Relaxed crystal structures

HfNI (R-3m), relaxed in r2SCAN+D4:
{"group": "R-3m", "cell": {"a": 3.692, "c": 31.816}, "sites": [["Hf", "6c", 0, 0, 0.2064], ["N", "6c", 0, 0, 0.1395], ["I", "6c", 0, 0, 0.3913]]}

PtHf2N2I4 (C2/m), relaxed in r2SCAN+D4:
{"group": "C2/m", "cell": {"a": 31.962, "b": 3.747, "c": 4.105, "beta": 93.48}, "sites": [["Pt", "2a", 0, 0, 0], ["I", "4i", 0.5526, 0, 0.1789], ["I", "4i", 0.1528, 0, 0.7066], ["Hf", "4i", 0.7242, 0, 0.7378], ["N", "4i", 0.2577, 0, 0.7537]]}

PtHf2N2Br4 (C2/m), relaxed in r2SCAN+D4:
{"group": "C2/m", "cell": {"a": 29.092, "b": 3.573, "c": 4.094, "beta": 93.63}, "sites": [["Pt", "2a", 0, 0, 0], ["Br", "4i", 0.5524, 0, 0.1859], ["Br", "4i", 0.1489, 0, 0.706], ["Hf", "4i", 0.7203, 0, 0.7366], ["N", "4i", 0.2603, 0, 0.7546]]}

PtHf2N2Br4 (C2/m), relaxed in r2SCAN+rVV10:
{"group": "C2/m", "cell": {"a": 28.518, "b": 3.57, "c": 4.088, "beta": 93.31}, "sites": [["Pt", "2a", 0, 0, 0], ["Br", "4i", 0.5525, 0, 0.1976], ["Br", "4i", 0.147, 0, 0.7106], ["Hf", "4i", 0.7197, 0, 0.7378], ["N", "4i", 0.2605, 0, 0.7542]]}

HfAsNBr2 (P21/m), relaxed in r2SCAN+D4:
{"group": "P2_1/m", "cell": {"a": 4.122, "b": 3.599, "c": 16.703, "beta": 95.37}, "sites": [["As", "2e", 0.842, 0.25, 0.0305], ["Br", "2e", 0.1643, 0.25, 0.1546], ["Br", "2e", 0.6848, 0.75, 0.3245], ["Hf", "2e", 0.7306, 0.25, 0.4489], ["N", "2e", 0.7568, 0.75, 0.518]]}

HfNI (P21/m), relaxed in r2SCAN+D4:
{"group": "P2_1/m", "cell": {"a": 10.047, "b": 3.665, "c": 8.99, "beta": 112.4}, "sites": [["Hf", "2e", 0.9844, 0.25, 0.1435], ["Hf", "2e", 0.7166, 0.75, 0.0619], ["N", "2e", 0.9003, 0.75, 0.0163], ["N", "2e", 0.7876, 0.25, 0.1675], ["I", "2e", 0.1604, 0.75, 0.3981], ["I", "2e", 0.5229, 0.25, 0.7966]]}

Hf2GeN2I4 (Amm2), relaxed in r2SCAN+D4:
{"group": "Amm2", "cell": {"a": 4.101, "b": 3.772, "c": 32.499}, "sites": [["Hf", "2a", 0, 0, 0], ["Hf", "2b", 0.5, 0, 0.4496], ["Ge", "2a", 0, 0, 0.7141], ["N", "2a", 0, 0, 0.4675], ["N", "2b", 0.5, 0, 0.9822], ["I", "2a", 0, 0, 0.2792], ["I", "2a", 0, 0, 0.57], ["I", "2b", 0.5, 0, 0.1711], ["I", "2b", 0.5, 0, 0.8796]]}

Hf2GeN2I4 (Pm), relaxed in r2SCAN+D4:
{"group": "Pm", "cell": {"a": 3.794, "b": 4.096, "c": 16.451, "beta": 95.87}, "sites": [["Hf", "1a", 0, 0, 0], ["Hf", "1b", 0.4558, 0.5, 0.9002], ["Ge", "1a", 0.8505, 0, 0.4315], ["N", "1a", 0.4715, 0, 0.936], ["N", "1b", 0.9841, 0.5, 0.9644], ["I", "1a", 0.3319, 0, 0.5628], ["I", "1a", 0.5613, 0, 0.139], ["I", "1b", 0.1787, 0.5, 0.339], ["I", "1b", 0.8939, 0.5, 0.7614]]}

HfNI (Cmcm), relaxed in r2SCAN+D4:
{"group": "Cmcm", "cell": {"a": 4.094, "b": 20.135, "c": 3.704}, "sites": [["Hf", "4c", 0, 0.2914, 0.25], ["N", "4c", 0, 0.7626, 0.25], ["I", "4c", 0, 0.595, 0.25]]}
